Relaxed crystal structures

Th2RhAu (Fm-3m), relaxed in r2SCAN:
{"group": "Fm-3m", "cell": {"a": 7.28}, "sites": [["Th", "8c", 0.25, 0.25, 0.25], ["Rh", "4a", 0, 0, 0], ["Au", "4b", 0.5, 0.5, 0.5]]}

Th2RhAu (P21/m), relaxed in r2SCAN:
{"group": "P2_1/m", "cell": {"a": 5.992, "b": 4.421, "c": 8.024, "beta": 109.69}, "sites": [["Th", "2e", 0.221, 0.25, 0.1674], ["Th", "2e", 0.2374, 0.25, 0.7037], ["Rh", "2e", 0.6992, 0.25, 0.0476], ["Au", "2e", 0.6844, 0.25, 0.5427]]}

AcRh2 (Fd-3m), relaxed in PBEsol:
{"group": "Fd-3m", "origin": 2, "cell": {"a": 7.723}, "sites": [["Ac", "8a", 0.125, 0.125, 0.125], ["Rh", "16d", 0.5, 0.5, 0.5]]}

Th2RhAu (Amm2), relaxed in r2SCAN:
{"group": "Amm2", "cell": {"a": 4.336, "b": 4.1, "c": 11.237}, "sites": [["Th", "2a", 0, 0, 0.135], ["Th", "2b", 0.5, 0, 0.8571], ["Rh", "2a", 0, 0, 0.3827], ["Au", "2b", 0.5, 0, 0.5745]]}

Ac3Rh2Au2 (Cmmm), relaxed in r2SCAN:
{"group": "Cmmm", "cell": {"a": 4.084, "b": 22.292, "c": 4.012}, "sites": [["Ac", "2c", 0.5, 0, 0.5], ["Ac", "4j", 0, 0.3265, 0.5], ["Rh", "4i", 0, 0.2041, 0], ["Au", "4i", 0, 0.0775, 0]]}

Th2RhAu (P21/m), relaxed in r2SCAN:
{"group": "P2_1/m", "cell": {"a": 7.767, "b": 4.371, "c": 5.877, "beta": 88.81}, "sites": [["Th", "2e", 0.1601, 0.25, 0.16], ["Th", "2e", 0.6963, 0.25, 0.3478], ["Rh", "2e", 0.0585, 0.25, 0.6715], ["Au", "2e", 0.5557, 0.25, 0.8422]]}

Th2RhAu (P-6m2), relaxed in r2SCAN:
{"group": "P-6m2", "cell": {"a": 3.97, "c": 7.785}, "sites": [["Th", "2g", 0, 0, 0.2308], ["Rh", "1c", "1/3", "2/3", 0], ["Au", "1f", "2/3", "1/3", 0.5]]}
